Relaxed structures from a DFT study of gaseous GeOF; name: fluorooxogermanium

They can include metastable forms and fragments. An ion may have rearranged or come apart. Learned potentials proposed many of the starting structures.

The neutral form of GeOF (1 F, 1 Ge and 1 O atoms, doublet), relaxed in ωB97X-D3(BJ):
3
pbc="F F F"
Ge -0.543 0.246 0.103
O 0.286 0.589 -1.314
F 0.257 -0.835 1.212

The cation of GeOF (1 F, 1 Ge and 1 O atoms, charge +1, singlet), relaxed in ωB97X-D3(BJ):
3
pbc="F F F"
Ge -0.015 0 0.009
O -1.376 0.015 0.834
F 1.391 -0.015 -0.843

The anion of GeOF (1 F, 1 Ge and 1 O atoms, charge -1, singlet), relaxed in ωB97X-D3(BJ):
3
pbc="F F F"
Ge -0.63 0.3 0.124
O 0.236 0.57 -1.277
F 0.394 -0.87 1.153
